Relaxed structures: F-43m BeS(110) on Pnnm RuAs2(010)

6 cells of BeS(110) on 6 of RuAs2(010), with [1-1-2] along [001]; the film is strained by +0.4% and −3.4% in the plane and +0.8% along its normal. The learned potential PET-MAD placed the film on the substrate, for up to three pairs of terminations. DFT then relaxed up to 6 Å on each side of the interface, with the rest of the substrate held and the rest of the film rigid, and the same atoms of each slab alone.

The interface (96 As, 66 Be, 48 Ru and 66 S atoms), relaxed in r2SCAN+rVV10:
276
Lattice="5.9833 0 0 0 16.2823 0 0 0 56" pbc="T T F"
As 0.002 4.524 6.743
As 2.994 4.524 6.743
As 0.002 9.951 6.743
As 2.994 9.951 6.743
As 0.002 15.379 6.743
As 2.994 15.379 6.743
Ru 1.497 2.789 7.686
Ru 4.488 2.789 7.686
Ru 1.497 8.216 7.686
Ru 4.488 8.216 7.686
Ru 1.497 13.643 7.686
Ru 4.488 13.643 7.686
As 0.007 0.959 8.399
As 2.999 0.959 8.399
As 0.007 6.386 8.399
As 2.999 6.386 8.399
As 0.007 11.814 8.399
As 2.999 11.814 8.399
As 1.502 3.649 9.868
As 4.494 3.649 9.868
As 1.502 9.077 9.868
As 4.494 9.077 9.868
As 1.502 14.504 9.868
As 4.494 14.504 9.868
Ru 0.006 0.01 10.681
Ru 2.998 0.01 10.681
Ru 0.006 5.437 10.681
Ru 2.998 5.437 10.681
Ru 0.006 10.864 10.681
Ru 2.998 10.864 10.681
As 1.502 1.773 11.51
As 4.494 1.773 11.51
As 1.502 7.2 11.51
As 4.494 7.2 11.51
As 1.502 12.628 11.51
As 4.494 12.628 11.51
As 0 4.502 12.94
As 2.992 4.502 12.94
As 0 9.93 12.94
As 2.992 9.93 12.94
As 0 15.357 12.94
As 2.992 15.357 12.94
Ru 1.496 2.714 13.767
Ru 4.487 2.714 13.767
Ru 1.496 8.141 13.767
Ru 4.487 8.141 13.767
Ru 1.496 13.569 13.767
Ru 4.487 13.569 13.767
As 0 0.925 14.594
As 2.992 0.925 14.594
As 0 6.353 14.594
As 2.992 6.353 14.594
As 0 11.78 14.594
As 2.992 11.78 14.594
As 1.496 3.639 16.037
As 4.487 3.639 16.037
As 1.496 9.066 16.037
As 4.487 9.066 16.037
As 1.496 14.494 16.037
As 4.487 14.494 16.037
Ru 0 0 16.864
Ru 2.992 0 16.864
Ru 0 5.427 16.864
Ru 2.992 5.427 16.864
Ru 0 10.855 16.864
Ru 2.992 10.855 16.864
As 1.496 1.789 17.691
As 4.487 1.789 17.691
As 1.496 7.216 17.691
As 4.487 7.216 17.691
As 1.496 12.643 17.691
As 4.487 12.643 17.691
As 0 4.502 19.133
As 2.992 4.502 19.133
As 0 9.93 19.133
As 2.992 9.93 19.133
As 0 15.357 19.133
As 2.992 15.357 19.133
Ru 1.496 2.714 19.96
Ru 4.487 2.714 19.96
Ru 1.496 8.141 19.96
Ru 4.487 8.141 19.96
Ru 1.496 13.569 19.96
Ru 4.487 13.569 19.96
As 0 0.925 20.787
As 2.992 0.925 20.787
As 0 6.353 20.787
As 2.992 6.353 20.787
As 0 11.78 20.787
As 2.992 11.78 20.787
As 1.496 3.639 22.229
As 4.487 3.639 22.229
As 1.496 9.066 22.229
As 4.487 9.066 22.229
As 1.496 14.494 22.229
As 4.487 14.494 22.229
Ru 0 0 23.056
Ru 2.992 0 23.056
Ru 0 5.427 23.056
Ru 2.992 5.427 23.056
Ru 0 10.855 23.056
Ru 2.992 10.855 23.056
As 1.496 1.789 23.883
As 4.487 1.789 23.883
As 1.496 7.216 23.883
As 4.487 7.216 23.883
As 1.496 12.643 23.883
As 4.487 12.643 23.883
As 0.008 4.477 25.296
As 3.02 4.489 25.322
As 0.007 9.886 25.295
As 2.979 9.899 25.312
As 2.971 15.348 25.302
As 5.973 15.356 25.329
Ru 1.496 8.121 26.134
Ru 1.528 2.715 26.159
Ru 4.506 2.709 26.151
Ru 4.482 8.142 26.152
Ru 1.47 13.576 26.157
Ru 4.466 13.565 26.176
As 0.032 6.332 26.945
As 5.967 11.759 26.926
As 3.004 0.913 26.962
As 5.981 0.93 26.987
As 3.034 6.331 26.98
As 2.92 11.776 26.962
As 1.574 3.825 28.332
As 1.476 9.022 28.379
As 4.42 9.238 28.357
As 1.422 14.532 28.44
As 4.414 14.659 28.36
As 4.589 3.618 28.453
Ru 0.034 10.879 29.111
Ru 2.914 0.02 29.225
Ru 0.078 5.478 29.215
Ru 2.751 10.932 29.212
Ru 5.958 0.074 29.278
Ru 3.179 5.446 29.266
As 4.364 12.591 29.663
As 1.5 1.832 29.76
As 4.656 7.268 29.786
As 1.668 7.167 30.002
As 4.428 1.794 30.064
As 1.259 12.759 30.054
S 3.728 4.804 31.743
Be 5.695 5.483 31.737
S 0.081 15.633 31.726
Be 2.062 16.27 31.716
S 1.972 10.204 31.752
Be 0.221 13.62 31.93
S 1.889 2.081 32.027
Be 3.848 2.792 31.961
Be 1.608 8.174 31.963
S 4.192 12.952 31.983
S 5.585 7.589 32.067
Be 3.782 10.973 32.194
Be 4.996 0.021 33.463
S 0.787 4.845 33.504
Be 2.791 5.441 33.502
S 2.998 15.675 33.521
S 4.867 2.086 33.614
Be 0.799 2.816 33.632
S 2.724 7.511 33.611
Be 0.98 10.888 33.553
Be 2.985 13.663 33.64
Be 4.67 8.202 33.735
S 4.935 10.24 33.662
S 1.053 12.939 33.658
Be 1.937 0.045 35.266
S 1.879 2.11 35.306
Be 3.868 2.756 35.323
S 3.837 4.815 35.273
Be 5.836 5.451 35.288
S 5.818 7.516 35.348
Be 1.825 8.166 35.348
S 1.909 10.233 35.315
S 3.949 12.973 35.339
Be 5.941 13.631 35.322
S 5.925 15.679 35.272
Be 3.895 10.92 35.355
Be 4.884 0.039 37.042
S 4.883 2.104 37.042
Be 0.895 2.753 37.042
S 0.894 4.818 37.042
Be 2.889 5.467 37.042
S 2.888 7.532 37.042
Be 4.884 8.181 37.042
S 4.883 10.245 37.042
Be 0.895 10.894 37.042
S 0.894 12.959 37.042
Be 2.889 13.608 37.042
S 2.888 15.673 37.042
Be 1.892 0.039 38.776
S 1.891 2.104 38.776
Be 3.887 2.753 38.776
S 3.886 4.818 38.776
Be 5.881 5.467 38.776
S 5.88 7.532 38.776
Be 1.892 8.181 38.776
S 1.891 10.245 38.776
Be 3.887 10.894 38.776
S 3.886 12.959 38.776
Be 5.881 13.608 38.776
S 5.88 15.673 38.776
Be 4.884 0.039 40.51
S 4.883 2.104 40.509
Be 0.895 2.753 40.51
S 0.894 4.818 40.509
Be 2.889 5.467 40.51
S 2.888 7.532 40.509
Be 4.884 8.181 40.51
S 4.883 10.245 40.509
Be 0.895 10.894 40.51
S 0.894 12.959 40.509
Be 2.889 13.608 40.51
S 2.888 15.673 40.509
Be 1.892 0.039 42.243
S 1.891 2.104 42.243
Be 3.887 2.753 42.243
S 3.886 4.818 42.243
Be 5.881 5.467 42.243
S 5.88 7.532 42.243
Be 1.892 8.181 42.243
S 1.891 10.245 42.243
Be 3.887 10.894 42.243
S 3.886 12.959 42.243
Be 5.881 13.608 42.243
S 5.88 15.673 42.243
Be 4.884 0.039 43.977
S 4.883 2.104 43.976
Be 0.895 2.753 43.977
S 0.894 4.818 43.976
Be 2.889 5.467 43.977
S 2.888 7.532 43.976
Be 4.884 8.181 43.977
S 4.883 10.245 43.976
Be 0.895 10.894 43.977
S 0.894 12.959 43.976
Be 2.889 13.608 43.977
S 2.888 15.673 43.976
Be 1.888 0.043 45.68
S 1.885 2.108 45.713
Be 3.883 2.757 45.68
S 3.88 4.822 45.713
Be 5.877 5.471 45.68
S 5.874 7.536 45.713
Be 1.888 8.184 45.68
S 1.885 10.249 45.713
Be 3.883 10.898 45.68
S 3.88 12.963 45.713
Be 5.877 13.612 45.68
S 5.874 15.677 45.713
S 4.886 2.104 47.416
S 0.898 4.818 47.416
S 2.892 7.531 47.416
S 4.886 10.245 47.416
S 0.898 12.959 47.416
S 2.892 15.672 47.416
Be 4.889 0.042 47.481
Be 0.9 2.756 47.481
Be 2.895 5.47 47.481
Be 4.889 8.184 47.481
Be 0.9 10.897 47.481
Be 2.895 13.611 47.481
Be 1.61 0.234 48.752
Be 3.605 2.948 48.752
Be 5.599 5.662 48.752
Be 1.61 8.375 48.752
Be 3.605 11.089 48.752
Be 5.599 13.803 48.752
S 1.836 2.148 49.257
S 3.831 4.861 49.257
S 5.825 7.575 49.257
S 1.836 10.289 49.257
S 3.831 13.002 49.257
S 5.825 15.716 49.257

The strained slab of F-43m BeS(110) alone (66 Be and 66 S atoms), relaxed in r2SCAN+rVV10:
132
Lattice="5.9833 0 0 0 16.2823 0 0 0 30.72" pbc="T T F"
S 1.824 2.142 6.603
S 3.818 4.857 6.603
S 5.812 7.57 6.602
S 1.823 10.283 6.603
S 3.818 12.996 6.603
S 5.813 15.71 6.604
Be 1.608 0.221 7.086
Be 3.602 2.935 7.085
Be 5.597 5.649 7.085
Be 1.607 8.361 7.085
Be 3.601 11.075 7.085
Be 5.596 13.789 7.086
Be 4.869 0.039 8.373
S 4.865 2.102 8.445
Be 0.881 2.753 8.373
S 0.876 4.815 8.445
Be 2.875 5.466 8.372
S 2.87 7.529 8.445
Be 4.869 8.18 8.372
S 4.864 10.242 8.445
Be 0.88 10.893 8.372
S 0.875 12.956 8.445
Be 2.875 13.607 8.373
S 2.87 15.67 8.446
Be 1.867 0.041 10.183
S 1.862 2.105 10.155
Be 3.861 2.755 10.182
S 3.856 4.82 10.155
Be 5.856 5.469 10.182
S 5.85 7.533 10.155
Be 1.867 8.181 10.182
S 1.861 10.246 10.155
Be 3.861 10.895 10.182
S 3.856 12.96 10.155
Be 5.855 13.609 10.182
S 5.851 15.674 10.155
Be 4.863 0.036 11.893
S 4.862 2.1 11.892
Be 0.874 2.749 11.893
S 0.873 4.814 11.892
Be 2.868 5.463 11.893
S 2.867 7.528 11.892
Be 4.863 8.177 11.893
S 4.862 10.242 11.892
Be 0.874 10.891 11.893
S 0.873 12.955 11.892
Be 2.868 13.604 11.893
S 2.867 15.669 11.892
Be 1.871 0.036 13.626
S 1.87 2.1 13.626
Be 3.866 2.749 13.626
S 3.865 4.814 13.626
Be 5.86 5.463 13.626
S 5.859 7.528 13.626
Be 1.871 8.177 13.626
S 1.87 10.242 13.626
Be 3.866 10.891 13.626
S 3.865 12.955 13.626
Be 5.86 13.604 13.626
S 5.859 15.669 13.626
Be 4.863 0.036 15.36
S 4.862 2.1 15.36
Be 0.874 2.749 15.36
S 0.873 4.814 15.36
Be 2.868 5.463 15.36
S 2.867 7.528 15.36
Be 4.863 8.177 15.36
S 4.862 10.242 15.36
Be 0.874 10.891 15.36
S 0.873 12.955 15.36
Be 2.868 13.604 15.36
S 2.867 15.669 15.36
Be 1.871 0.036 17.093
S 1.87 2.1 17.093
Be 3.866 2.749 17.093
S 3.865 4.814 17.093
Be 5.86 5.463 17.093
S 5.859 7.528 17.093
Be 1.871 8.177 17.093
S 1.87 10.242 17.093
Be 3.866 10.891 17.093
S 3.865 12.955 17.093
Be 5.86 13.604 17.093
S 5.859 15.669 17.093
Be 4.863 0.036 18.827
S 4.862 2.1 18.827
Be 0.874 2.749 18.827
S 0.873 4.814 18.827
Be 2.868 5.463 18.827
S 2.867 7.528 18.827
Be 4.863 8.177 18.827
S 4.862 10.242 18.827
Be 0.874 10.891 18.827
S 0.873 12.955 18.827
Be 2.868 13.604 18.827
S 2.867 15.669 18.827
Be 1.867 0.039 20.53
Be 3.862 2.753 20.53
Be 5.856 5.467 20.53
Be 1.867 8.181 20.53
Be 3.862 10.894 20.53
Be 5.856 13.608 20.53
S 1.864 2.105 20.564
S 3.859 4.818 20.564
S 5.853 7.532 20.564
S 1.864 10.246 20.564
S 3.859 12.96 20.564
S 5.853 15.673 20.564
Be 4.868 0.039 22.332
S 4.865 2.1 22.266
Be 0.879 2.752 22.332
S 0.877 4.814 22.266
Be 2.874 5.466 22.332
S 2.871 7.528 22.266
Be 4.868 8.18 22.332
S 4.865 10.241 22.266
Be 0.879 10.893 22.332
S 0.877 12.955 22.266
Be 2.874 13.607 22.332
S 2.871 15.669 22.266
Be 1.589 0.23 23.603
Be 3.584 2.944 23.603
Be 5.578 5.658 23.603
Be 1.589 8.372 23.603
Be 3.584 11.085 23.603
Be 5.578 13.799 23.603
S 1.815 2.144 24.107
S 3.81 4.858 24.107
S 5.804 7.571 24.107
S 1.815 10.285 24.107
S 3.81 12.999 24.107
S 5.804 15.713 24.107
